Relaxed structures from a DFT study of these cases:
- an O dangling bond (backed by two Al) with added H near the interface of amorphous Al2O3 on monolayer WSe2
- an O dangling bond (backed by two Al) near the interface of amorphous Al2O3 on monolayer WSe2

They can include metastable forms and reference structures, such as a clean host or a free molecule. Learned potentials proposed many of the starting structures, and made any amorphous part.

A periodic cell (Al64H8O100Se32W16), relaxed in r2SCAN+rVV10:
220
Lattice="13.1978 0 0 0 11.4296 0 0 0 19.3007" pbc="T T T"
Se 4.036 6.664 1.529
Se 7.349 6.673 1.544
Se 2.377 9.548 1.538
Se 5.686 9.55 1.518
Se 8.997 9.552 1.548
Se 0.75 0.964 1.602
Se 4.031 0.978 1.551
Se 7.346 0.987 1.552
Se 10.642 0.985 1.594
Se 2.377 3.823 1.566
Se 5.688 3.822 1.562
Se 8.983 3.845 1.601
Se 12.271 3.865 1.633
Se 0.723 6.687 1.579
Se 10.637 6.709 1.604
Se 12.28 9.56 1.569
W 2.404 0.013 3.23
W 5.687 0.023 3.204
W 8.977 0.021 3.228
W 4.032 2.878 3.231
W 7.333 2.879 3.243
W 2.398 5.728 3.222
W 5.689 5.735 3.215
W 0.739 8.604 3.225
W 4.039 8.579 3.18
W 7.328 8.589 3.191
W 10.635 8.609 3.246
W 12.291 0.021 3.254
W 0.746 2.883 3.261
W 10.624 2.886 3.269
W 8.983 5.747 3.254
W 12.277 5.756 3.276
Se 5.67 9.538 4.847
Se 0.757 0.968 4.904
Se 4.051 0.968 4.893
Se 7.323 0.965 4.895
Se 10.618 0.963 4.913
Se 2.398 3.837 4.916
Se 5.679 3.837 4.899
Se 8.967 3.836 4.928
Se 12.286 3.836 4.937
Se 0.759 6.697 4.889
Se 4.045 6.69 4.871
Se 7.318 6.708 4.889
Se 10.623 6.715 4.931
Se 2.418 9.522 4.868
Se 8.95 9.536 4.871
Se 12.294 9.55 4.912
H 1.392 7.516 7.038
H 1.71 11.129 7.121
H 9.535 6.232 7.445
O 12.336 0.563 7.681
H 7.436 8.466 7.747
O 6.956 9.312 7.793
O 9.698 10.256 7.769
O 1.472 10.511 7.823
O 1.389 2.214 7.917
O 9.441 5.415 7.942
O 1.313 7.593 8.004
Al 10.618 0.391 8.063
O 6.847 6.097 8.134
O 4.205 7.472 8.122
O 9.083 1.115 8.227
O 6.598 0.418 8.305
O 11.629 3.197 8.345
O 7.049 3.363 8.32
O 12.024 5.969 8.345
O 12.117 8.941 8.35
O 4.266 1.901 8.404
Al 8.016 10.854 8.367
Al 12.957 2.147 8.454
O 4.37 4.7 8.536
Al 5.308 8.9 8.497
O 4.209 10.267 8.613
Al 12.992 10.534 8.588
Al 5.354 3.263 8.705
Al 12.851 7.361 8.733
Al 10.9 4.71 8.834
Al 7.923 4.936 8.813
Al 5.345 6.27 8.895
Al 5.038 0.38 8.988
Al 2.592 1.98 9.082
Al 8.236 2.309 9.112
Al 2.714 7.293 9.052
Al 10.551 9.418 9.057
Al 2.433 10.245 9.371
O 9.292 3.677 9.538
O 11.338 11.003 9.65
O 5.921 7.98 9.833
O 2.288 5.811 9.876
O 9.734 8.173 9.883
O 2.68 0.445 10.023
O 0.706 10.047 10.031
O 8.33 10.445 10.108
O 13.132 1.697 10.227
Al 3.581 4.574 10.203
O 2.866 8.635 10.221
O 2.451 3.148 10.439
O 5.26 3.343 10.534
O 0.092 7.386 10.482
O 5.075 0.585 10.733
O 7.705 1.706 10.65
O 7.57 4.988 10.664
O 10.615 5.468 10.658
O 4.895 5.882 10.656
Al 11.926 0.681 11.147
Al 0.98 5.935 11.13
Al 8.487 8.92 11.122
Al 9.201 4.397 11.245
O 0.032 4.411 11.265
Al 10.659 7.214 11.288
Al 13.153 9.167 11.385
Al 8.523 0.241 11.451
Al 0.878 2.749 11.507
Al 5.718 7.613 11.508
Al 6.113 1.772 11.555
Al 5.998 4.706 11.594
Al 3.493 0.562 11.669
O 10.208 0.882 11.658
O 11.426 8.815 11.709
O 9.043 7.414 11.983
Al 2.963 8.624 12.012
O 6.861 8.885 12.036
O 10.41 3.428 12.161
Al 11.695 4.679 12.177
O 12.605 10.79 12.247
O 3.579 10.312 12.413
O 1.981 6.171 12.503
O 9.039 10.046 12.492
O 7.028 0.392 12.565
O 1.841 0.959 12.552
O 12.525 1.803 12.648
O 4.35 7.745 12.646
O 1.28 8.825 12.558
O 6.574 3.249 12.656
O 6.412 6.31 12.654
O 11.638 6.432 12.662
O 4.281 1.842 12.805
O 4.481 4.725 13.032
O 1.765 3.415 13.07
O 8.719 5.062 13.134
Al 10.798 9.958 13.075
Al 10.562 1.877 13.224
Al 8.074 6.7 13.174
Al 0.287 0.459 13.481
Al 7.338 9.609 13.617
Al 2.606 5.069 13.722
O 8.704 2.158 13.784
O 12.192 4.247 13.834
Al 4.973 6.425 13.818
Al 2.712 1.918 13.899
Al 5.17 3.171 13.923
Al 7.927 3.727 13.911
O 10.781 0.036 14.056
Al 3.923 10.339 14.144
Al 7.482 0.958 14.152
Al 11.785 7.025 14.295
Al 1.155 8.929 14.298
Al 0.457 3.513 14.378
O 7.867 7.99 14.365
O 10.949 8.647 14.381
O 5.553 9.917 14.637
O 0.467 10.507 14.717
O 3.539 6.155 14.845
O 7.904 10.828 14.802
O 3.306 0.419 14.876
O 0.915 1.825 14.863
O 6.115 1.769 14.939
O 6.525 4.275 14.871
O 2.854 9.063 14.857
O 10.96 2.28 14.983
O 3.636 3.163 14.96
O 1.384 4.868 15.048
O 0.19 7.602 14.956
Al 11.186 4.022 15.327
O 11.076 5.907 15.485
O 5.819 6.918 15.469
Al 10.618 0.612 15.739
O 9.377 4.139 15.917
Al 7.54 7.6 16.106
Al 10.542 8.907 16.125
O 12.774 3.576 16.253
O 8.935 1.165 16.415
Al 4.37 6.397 16.358
Al 5.742 10.11 16.418
O 12.223 0.486 16.549
O 9.389 7.668 16.538
O 9.907 10.44 16.548
Al 0.172 10.537 16.546
Al 3.191 0.487 16.65
Al 6.597 4.665 16.575
Al 8.215 10.873 16.556
Al 6.059 1.729 16.713
Al 0.259 1.82 16.664
Al 3.596 3.448 16.721
Al 0.862 4.78 16.721
Al 9.631 5.896 16.678
Al 3.005 8.928 16.676
Al 0.164 7.77 16.781
O 7.16 9.181 16.84
O 7.746 5.942 16.898
O 12.129 9.033 16.893
Al 8.943 2.786 17.019
O 4.822 4.76 17.005
O 1.32 9.135 17.02
O 4.045 10.353 16.979
O 6.573 0.116 17.096
O 1.487 0.466 17.087
O 4.308 1.839 17.169
O 7.131 3.07 17.269
O 2.001 3.59 17.359
O 3.717 7.569 17.378
O 0.347 6.231 17.484
O 10.221 2.828 18.213
O 10.468 5.434 18.159
H 11.377 5.755 18.216
H 11.762 2.33 18.345
O 12.763 2.136 18.403
H 10.408 3.79 18.384
H 13.151 2.858 18.916

A periodic cell (Al64H9O100Se32W16, charge +1), relaxed in r2SCAN+rVV10:
221
Lattice="13.1978 0 0 0 11.4296 0 0 0 19.3007" pbc="T T T"
Se 4.03 6.615 1.53
Se 7.345 6.624 1.544
Se 2.371 9.499 1.54
Se 5.681 9.5 1.52
Se 0.741 0.917 1.603
Se 4.026 0.929 1.551
Se 7.342 0.937 1.556
Se 10.637 0.937 1.599
Se 2.37 3.775 1.567
Se 5.684 3.772 1.562
Se 8.978 3.793 1.603
Se 12.264 3.819 1.643
Se 0.717 6.638 1.583
Se 10.634 6.66 1.608
Se 8.993 9.504 1.552
Se 12.275 9.513 1.574
W 4.027 2.829 3.231
W 7.328 2.829 3.245
W 2.393 5.68 3.224
W 5.683 5.686 3.215
W 4.033 8.528 3.181
W 7.324 8.54 3.192
W 0.733 8.554 3.227
W 10.63 8.562 3.249
W 2.398 11.395 3.23
W 5.681 11.402 3.206
W 8.973 11.401 3.234
W 0.741 2.834 3.265
W 10.618 2.837 3.275
W 8.977 5.697 3.254
W 12.273 5.71 3.282
W 12.287 11.403 3.26
Se 5.663 9.486 4.847
Se 0.755 0.92 4.908
Se 4.045 0.92 4.893
Se 7.316 0.915 4.898
Se 10.614 0.915 4.921
Se 2.395 3.788 4.916
Se 5.672 3.789 4.899
Se 8.959 3.789 4.93
Se 12.283 3.788 4.942
Se 0.757 6.649 4.895
Se 4.041 6.64 4.872
Se 7.313 6.658 4.887
Se 10.616 6.668 4.931
Se 2.413 9.474 4.868
Se 8.945 9.486 4.876
Se 12.289 9.501 4.915
H 1.381 7.531 7.022
H 1.755 11.036 7.068
H 9.541 6.211 7.37
O 12.365 0.6 7.719
H 7.451 8.572 7.673
O 6.961 9.404 7.795
O 9.711 10.304 7.778
O 1.499 10.519 7.84
O 9.437 5.436 7.929
O 1.38 2.28 7.954
O 1.307 7.615 7.989
Al 10.64 0.433 8.065
O 6.831 6.146 8.075
O 4.215 7.523 8.116
O 9.119 1.169 8.257
O 7.043 3.408 8.302
O 6.648 0.53 8.356
O 4.278 1.932 8.396
O 11.606 3.202 8.448
O 12.021 5.99 8.354
O 12.126 8.972 8.353
Al 8.038 10.914 8.377
Al 12.962 2.178 8.502
O 4.374 4.745 8.529
Al 5.327 8.939 8.496
O 4.242 10.314 8.63
Al 13.016 10.552 8.59
Al 5.351 3.305 8.691
Al 12.851 7.388 8.722
Al 10.889 4.745 8.823
Al 7.893 4.983 8.758
Al 5.351 6.316 8.882
Al 5.068 0.427 8.996
Al 2.719 7.335 9.027
Al 2.615 2.011 9.072
Al 8.2 2.335 9.106
Al 10.562 9.459 9.057
Al 2.458 10.283 9.384
O 9.251 3.735 9.57
O 11.355 11.027 9.676
O 2.285 5.852 9.848
O 5.947 8.008 9.827
O 9.769 8.216 9.91
O 2.692 0.487 10.031
O 0.72 10.086 10.048
O 8.337 10.474 10.115
Al 3.585 4.63 10.185
O 2.873 8.663 10.218
O 13.139 1.74 10.296
O 2.478 3.191 10.43
O 5.271 3.38 10.524
O 0.078 7.415 10.481
O 7.51 5.106 10.614
O 5.093 0.62 10.742
O 7.735 1.743 10.673
O 10.62 5.514 10.681
O 4.883 5.93 10.652
Al 0.998 5.978 11.109
Al 8.497 8.946 11.129
Al 11.97 0.649 11.18
Al 9.109 4.572 11.21
H 10.482 2.747 11.27
O 0.049 4.444 11.256
Al 10.687 7.268 11.301
Al 13.174 9.189 11.4
Al 8.528 0.26 11.46
Al 0.963 2.801 11.476
Al 5.728 7.626 11.501
Al 6.137 1.8 11.565
Al 5.971 4.737 11.597
Al 3.513 0.59 11.673
O 10.232 0.927 11.676
O 11.452 8.835 11.763
O 10.4 3.402 11.99
O 9.06 7.423 11.99
Al 2.977 8.643 12.01
O 6.875 8.894 12.045
Al 11.726 4.75 12.14
O 12.641 10.792 12.281
O 3.582 10.338 12.414
O 1.843 1 12.546
O 2.005 6.187 12.478
O 9.064 10.069 12.486
O 7.044 0.416 12.578
O 6.599 3.281 12.649
O 4.366 7.77 12.65
O 1.298 8.829 12.568
O 12.443 1.758 12.741
O 6.423 6.321 12.663
O 11.661 6.459 12.682
O 4.289 1.872 12.808
O 4.493 4.746 13.02
O 1.75 3.437 13.059
O 8.762 5.044 13.058
Al 10.787 9.927 13.124
Al 8.082 6.709 13.175
Al 10.605 1.711 13.369
Al 0.322 0.47 13.507
Al 7.305 9.607 13.643
Al 2.592 5.086 13.716
O 8.751 2.163 13.761
O 12.087 4.181 13.783
Al 4.97 6.443 13.822
Al 2.72 1.943 13.905
Al 5.186 3.198 13.916
Al 7.962 3.734 13.926
Al 3.925 10.35 14.148
O 10.745 11.424 14.128
Al 7.516 0.964 14.169
Al 0.408 3.515 14.35
Al 11.785 7.042 14.326
Al 1.163 8.939 14.309
O 7.871 7.984 14.375
O 10.928 8.642 14.426
O 5.557 9.92 14.637
O 0.481 10.519 14.736
O 3.53 6.154 14.845
O 7.915 10.819 14.807
O 3.315 0.436 14.873
O 0.927 1.844 14.86
O 6.146 1.798 14.933
O 3.639 3.195 14.945
O 6.549 4.308 14.857
O 2.861 9.073 14.866
O 1.317 4.903 14.993
O 0.187 7.622 14.971
O 10.944 2.246 15.068
Al 11.159 4.008 15.342
O 11.061 5.893 15.474
O 5.808 6.935 15.472
Al 10.616 0.585 15.839
O 9.326 4.134 15.849
Al 7.531 7.602 16.117
O 12.759 3.589 16.215
Al 10.538 8.912 16.178
O 8.9 1.157 16.404
Al 4.362 6.403 16.36
Al 5.733 10.107 16.426
O 12.244 0.493 16.584
Al 6.59 4.671 16.572
O 9.383 7.67 16.558
O 9.895 10.44 16.621
Al 0.193 10.551 16.572
Al 8.195 10.863 16.572
Al 3.2 0.494 16.651
Al 6.059 1.735 16.71
Al 0.292 1.845 16.674
Al 3.592 3.454 16.709
Al 0.843 4.793 16.683
Al 9.614 5.899 16.671
Al 3.007 8.934 16.688
Al 0.17 7.785 16.802
O 7.155 9.184 16.843
O 7.74 5.944 16.894
O 12.134 9.044 16.917
Al 8.924 2.784 16.995
O 4.815 4.764 16.996
O 1.325 9.145 17.037
O 4.043 10.359 16.979
O 6.556 0.117 17.09
O 1.502 0.477 17.088
O 4.309 1.852 17.155
O 7.124 3.079 17.263
O 1.97 3.571 17.291
O 3.712 7.571 17.383
O 0.345 6.232 17.474
O 10.453 5.397 18.13
O 10.223 2.816 18.158
H 11.353 5.737 18.22
H 11.789 2.342 18.341
O 12.79 2.175 18.395
H 10.403 3.773 18.359
H 13.164 2.888 18.933

A periodic cell (Al64H9O100Se32W16, charge +1), relaxed in r2SCAN+rVV10:
221
Lattice="13.1978 0 0 0 11.4296 0 0 0 19.3007" pbc="T T T"
Se 4.002 6.521 1.538
Se 2.342 9.404 1.545
Se 5.653 9.407 1.532
Se 0.712 0.826 1.604
Se 4 0.836 1.56
Se 7.313 0.844 1.572
Se 10.607 0.848 1.606
Se 2.343 3.683 1.574
Se 5.657 3.679 1.574
Se 8.949 3.701 1.613
Se 0.688 6.544 1.589
Se 7.316 6.531 1.557
Se 10.604 6.567 1.617
Se 8.963 9.412 1.564
Se 12.246 9.419 1.579
Se 12.233 3.73 1.652
W 3.998 2.736 3.239
W 2.362 5.588 3.232
W 5.653 5.593 3.226
W 4.003 8.434 3.189
W 7.296 8.447 3.205
W 0.704 8.459 3.233
W 2.369 11.302 3.234
W 5.652 11.308 3.218
W 8.946 11.308 3.247
W 0.713 2.743 3.268
W 7.3 2.738 3.259
W 10.59 2.747 3.285
W 8.949 5.605 3.266
W 12.246 5.619 3.291
W 10.602 8.468 3.257
W 12.259 11.311 3.263
Se 0.728 0.829 4.908
Se 4.013 0.827 4.901
Se 7.288 0.821 4.91
Se 10.592 0.824 4.927
Se 2.365 3.697 4.923
Se 5.641 3.697 4.91
Se 8.934 3.698 4.943
Se 12.257 3.697 4.949
Se 4.009 6.547 4.883
Se 0.728 6.556 4.907
Se 7.284 6.564 4.9
Se 10.59 6.575 4.94
Se 2.382 9.381 4.874
Se 5.631 9.389 4.857
Se 8.921 9.391 4.888
Se 12.263 9.409 4.92
H 1.437 7.605 7.026
H 1.779 11.1 7.079
H 9.544 6.22 7.433
H 7.468 8.754 7.564
O 12.395 0.602 7.686
O 6.949 9.543 7.791
O 9.721 10.305 7.783
O 1.534 10.532 7.82
O 1.408 2.286 7.921
O 9.455 5.414 7.949
Al 10.677 0.436 8.043
O 1.346 7.625 7.992
O 6.879 6.151 8.146
O 4.248 7.556 8.132
O 9.152 1.17 8.215
O 7.009 3.451 8.285
O 12.046 6.002 8.332
O 12.159 8.983 8.346
O 4.288 1.963 8.406
O 11.624 3.213 8.381
Al 8.081 10.965 8.396
O 6.757 0.719 8.533
Al 12.982 2.196 8.464
O 4.365 4.796 8.546
Al 5.348 8.972 8.513
O 4.303 10.375 8.624
Al 13.046 10.569 8.579
Al 5.33 3.357 8.698
Al 12.882 7.392 8.715
Al 10.923 4.746 8.825
Al 7.933 4.97 8.829
Al 5.381 6.341 8.9
Al 5.104 0.488 9.023
Al 8.125 2.294 8.989
Al 2.747 7.348 9.043
Al 10.595 9.461 9.049
Al 2.61 2.04 9.08
Al 2.482 10.304 9.369
O 9.207 3.669 9.568
O 11.369 11.047 9.649
O 5.995 8.056 9.835
O 2.313 5.882 9.891
O 9.761 8.238 9.887
O 2.697 0.504 10.022
O 0.749 10.098 10.03
O 8.313 10.501 10.13
O 13.16 1.749 10.24
Al 3.602 4.647 10.223
O 2.916 8.697 10.212
O 2.472 3.21 10.438
O 5.245 3.419 10.539
O 0.109 7.434 10.47
O 10.632 5.518 10.627
O 7.747 1.812 10.722
O 7.574 5.07 10.687
O 4.928 5.965 10.668
O 5.086 0.627 10.763
Al 11.938 0.727 11.139
Al 0.998 5.994 11.132
Al 8.485 8.938 11.112
H 8.263 2.389 11.306
O 0.056 4.464 11.262
Al 9.217 4.522 11.251
Al 10.68 7.266 11.279
Al 13.177 9.217 11.375
Al 8.568 0.157 11.543
Al 0.915 2.812 11.493
Al 5.729 7.647 11.503
O 10.198 0.935 11.648
Al 6.02 4.759 11.629
Al 3.475 0.584 11.671
Al 5.961 1.83 11.707
O 11.46 8.849 11.723
O 9.052 7.441 11.966
Al 2.974 8.66 12.01
O 10.409 3.488 12.145
O 6.869 8.929 12.059
Al 11.718 4.716 12.167
O 12.622 10.838 12.238
O 3.581 10.351 12.421
O 2.001 6.227 12.507
O 9.081 10.058 12.479
O 7.051 0.461 12.577
O 1.862 1.015 12.556
O 1.293 8.864 12.555
O 12.514 1.839 12.656
O 6.577 3.296 12.664
O 6.424 6.365 12.679
O 11.639 6.463 12.654
O 4.367 7.801 12.653
O 4.325 1.873 12.797
O 1.799 3.465 13.068
O 4.502 4.789 13.057
Al 10.829 9.983 13.082
Al 10.589 1.922 13.214
O 8.754 5.134 13.151
Al 8.085 6.756 13.177
Al 0.302 0.505 13.479
O 8.729 2.222 13.732
Al 2.628 5.127 13.728
Al 7.263 9.618 13.671
O 12.217 4.28 13.822
Al 4.984 6.492 13.835
Al 2.749 1.972 13.904
O 10.781 0.072 14.046
Al 5.25 3.274 13.978
Al 8.134 3.842 14.137
Al 7.526 1.023 14.178
Al 3.917 10.369 14.155
Al 11.776 7.058 14.289
Al 1.153 8.961 14.296
Al 0.488 3.558 14.371
O 7.867 8.025 14.383
O 10.942 8.677 14.388
O 5.548 9.932 14.651
O 0.47 10.545 14.708
O 7.899 10.854 14.785
O 3.33 0.466 14.875
O 0.939 1.871 14.857
O 6.574 4.33 14.903
O 3.546 6.219 14.857
O 2.849 9.1 14.866
O 6.143 1.823 14.956
O 10.961 2.322 14.979
O 3.677 3.209 14.965
O 0.177 7.636 14.954
O 1.404 4.912 15.051
Al 11.215 4.051 15.31
O 11.035 5.914 15.453
O 5.825 6.964 15.501
Al 10.622 0.653 15.728
O 9.272 4.133 15.775
Al 7.536 7.637 16.123
Al 10.54 8.963 16.131
O 12.78 3.616 16.244
O 8.889 1.209 16.326
Al 4.366 6.443 16.377
Al 5.733 10.138 16.442
O 12.23 0.534 16.529
O 9.393 7.717 16.545
Al 0.175 10.58 16.541
Al 8.204 10.902 16.541
Al 6.588 4.711 16.615
O 9.904 10.499 16.554
Al 3.195 0.524 16.652
Al 6.055 1.761 16.728
Al 0.282 1.861 16.656
Al 3.598 3.482 16.729
Al 0.866 4.818 16.721
Al 9.619 5.952 16.653
Al 2.996 8.964 16.688
Al 0.155 7.813 16.784
O 7.165 9.221 16.843
O 7.762 5.974 16.907
O 12.126 9.083 16.89
Al 8.911 2.805 16.988
O 4.816 4.803 17.02
O 1.312 9.172 17.02
O 4.04 10.389 16.983
O 6.57 0.147 17.099
O 1.492 0.496 17.074
O 4.308 1.874 17.178
O 7.123 3.106 17.293
O 1.994 3.611 17.347
O 3.712 7.612 17.397
O 0.321 6.265 17.471
O 10.225 2.833 18.121
O 10.461 5.401 18.087
H 11.369 5.725 18.164
H 11.803 2.331 18.338
H 10.409 3.788 18.332
O 12.797 2.151 18.395
H 13.181 2.854 18.939

A periodic cell (Al64H9O100Se32W16, net moment 1 μB), relaxed in r2SCAN+rVV10:
221
Lattice="13.1978 0 0 0 11.4296 0 0 0 19.3007" pbc="T T T"
Se 3.826 0.844 1.546
Se 10.455 0.826 1.534
Se 3.823 6.531 1.533
Se 7.136 6.536 1.526
Se 2.168 9.411 1.547
Se 5.472 9.413 1.523
Se 0.546 0.822 1.606
Se 7.139 0.847 1.553
Se 2.161 3.692 1.565
Se 5.479 3.686 1.554
Se 8.783 3.71 1.588
Se 0.529 6.562 1.552
Se 10.428 6.589 1.596
Se 8.779 9.436 1.558
Se 12.077 9.426 1.567
Se 12.036 3.738 1.654
W 3.822 2.743 3.227
W 7.128 2.749 3.231
W 2.175 5.601 3.222
W 5.486 5.601 3.209
W 8.772 5.63 3.239
W 0.53 8.449 3.227
W 3.829 8.442 3.188
W 7.102 8.434 3.189
W 10.429 8.481 3.238
W 2.21 11.308 3.235
W 5.47 11.312 3.206
W 8.813 11.355 3.227
W 0.535 2.748 3.256
W 10.389 2.679 3.255
W 12.097 5.675 3.264
W 12.076 11.315 3.251
Se 0.558 0.838 4.897
Se 3.85 0.842 4.899
Se 7.112 0.837 4.888
Se 10.44 0.811 4.946
Se 2.184 3.705 4.907
Se 5.475 3.701 4.892
Se 8.759 3.716 4.912
Se 12.056 3.716 4.904
Se 3.833 6.548 4.871
Se 0.559 6.563 4.923
Se 7.112 6.565 4.889
Se 10.414 6.591 4.913
Se 2.203 9.381 4.875
Se 5.462 9.398 4.851
Se 8.737 9.409 4.854
Se 12.086 9.409 4.908
H 1.521 8.05 7.094
H 1.704 11.268 7.184
Al 10.558 0.446 7.418
H 9.593 6.253 7.408
H 7.483 8.588 7.612
O 6.992 9.416 7.748
O 9.76 10.283 7.743
O 12.282 0.597 7.766
O 1.403 2.18 7.938
O 1.501 10.616 7.869
O 9.511 5.464 7.951
O 1.41 7.717 7.998
O 9.155 1.157 8.114
O 6.929 6.17 8.145
O 4.299 7.543 8.129
O 6.683 0.541 8.334
O 7.105 3.43 8.282
O 12.091 6.078 8.345
O 12.201 9.028 8.321
Al 8.071 10.912 8.334
O 4.317 1.963 8.397
O 11.736 3.318 8.393
Al 12.966 2.171 8.483
O 4.443 4.77 8.524
Al 5.385 8.97 8.504
O 4.285 10.34 8.618
Al 5.413 3.324 8.671
Al 12.933 7.464 8.702
Al 13.024 10.608 8.689
Al 10.989 4.814 8.826
Al 7.989 4.981 8.797
Al 5.425 6.333 8.889
Al 5.108 0.454 8.988
Al 8.281 2.329 9.017
Al 2.799 7.37 9.039
Al 2.646 2.022 9.072
Al 10.657 9.556 9.077
Al 2.511 10.313 9.383
O 9.335 3.697 9.537
O 2.352 5.88 9.838
O 6.018 8.079 9.857
O 9.897 8.289 9.944
O 11.555 10.9 9.872
O 2.765 0.511 10.049
O 0.83 10.092 10.087
O 8.326 10.47 10.059
Al 3.649 4.652 10.175
O 2.982 8.694 10.231
O 0.027 1.749 10.271
O 2.522 3.223 10.415
O 5.348 3.397 10.511
O 0.176 7.441 10.467
O 7.814 1.745 10.598
O 7.634 5.065 10.649
O 4.964 5.947 10.648
O 5.159 0.652 10.737
O 10.679 5.521 10.658
Al 1.055 5.992 11.102
Al 8.618 9.003 11.145
Al 12.103 0.644 11.159
H 10.19 2.031 11.172
Al 9.251 4.472 11.22
O 0.104 4.464 11.268
Al 10.758 7.268 11.31
Al 8.534 0.241 11.4
Al 0.055 9.186 11.404
O 10.264 1.098 11.496
Al 6.229 1.841 11.515
Al 0.994 2.839 11.475
Al 5.819 7.688 11.521
Al 6.068 4.761 11.577
Al 3.585 0.613 11.685
O 11.598 8.765 11.863
O 9.135 7.489 12.013
Al 3.062 8.68 12.014
O 10.473 3.44 12.105
O 6.971 8.963 12.113
Al 11.76 4.707 12.17
O 9.325 10.219 12.293
O 12.684 10.802 12.332
O 3.675 10.365 12.446
O 7.107 0.486 12.535
O 2.072 6.189 12.471
O 1.908 0.986 12.58
O 6.659 3.3 12.635
O 6.493 6.361 12.649
O 1.388 8.854 12.58
O 12.529 1.789 12.695
O 11.681 6.42 12.699
O 4.449 7.804 12.666
O 4.328 1.896 12.818
O 4.561 4.766 13.024
O 1.82 3.448 13.069
O 8.803 5.093 13.103
Al 10.929 9.978 13.097
Al 8.158 6.732 13.171
Al 10.695 1.934 13.333
Al 0.374 0.501 13.53
O 8.814 2.2 13.747
Al 2.671 5.106 13.715
O 12.21 4.208 13.829
Al 5.044 6.444 13.815
Al 7.149 9.519 13.796
Al 2.782 1.96 13.91
Al 5.25 3.199 13.905
Al 8.015 3.764 13.91
O 10.8 0.115 14.032
Al 7.604 0.975 14.135
Al 3.938 10.379 14.188
Al 11.821 7.081 14.305
Al 1.207 8.961 14.312
Al 0.512 3.551 14.385
O 7.908 7.974 14.409
O 10.973 8.693 14.433
O 5.55 9.891 14.721
O 7.941 10.791 14.739
O 3.599 6.193 14.838
O 0.528 10.538 14.755
O 3.363 0.464 14.913
O 6.211 1.785 14.908
O 0.969 1.862 14.874
O 6.599 4.304 14.859
O 2.892 9.1 14.901
O 3.711 3.21 14.954
O 1.43 4.92 15.028
O 0.226 7.649 14.968
O 11.015 2.313 15.078
Al 11.25 4.067 15.368
O 11.128 5.942 15.491
O 5.882 6.928 15.477
Al 10.657 0.626 15.758
O 9.403 4.168 15.87
Al 7.59 7.588 16.153
Al 10.579 8.932 16.175
O 8.912 1.178 16.299
O 12.846 3.622 16.253
Al 4.426 6.427 16.357
Al 5.745 10.098 16.525
Al 8.232 10.875 16.511
O 12.267 0.507 16.553
Al 6.648 4.68 16.572
O 9.435 7.683 16.585
O 9.934 10.476 16.552
Al 0.222 10.567 16.584
Al 3.23 0.531 16.69
Al 6.116 1.74 16.681
Al 0.303 1.856 16.678
Al 3.669 3.479 16.719
Al 0.937 4.818 16.717
Al 9.68 5.907 16.688
Al 3.034 8.96 16.719
Al 0.201 7.803 16.801
O 7.201 9.189 16.839
O 7.801 5.944 16.922
O 12.167 9.065 16.927
Al 8.973 2.789 16.959
O 4.88 4.793 17
O 4.06 10.392 17.038
O 6.608 0.12 17.079
O 1.525 0.503 17.106
O 1.355 9.162 17.06
O 4.374 1.87 17.16
O 7.177 3.08 17.244
O 2.07 3.618 17.334
O 3.818 7.623 17.377
O 0.429 6.265 17.478
O 10.243 2.769 18.149
O 10.527 5.359 18.121
H 11.798 2.316 18.345
H 11.4 5.734 18.285
O 12.803 2.168 18.396
H 10.431 3.718 18.372
H 13.16 2.86 18.973
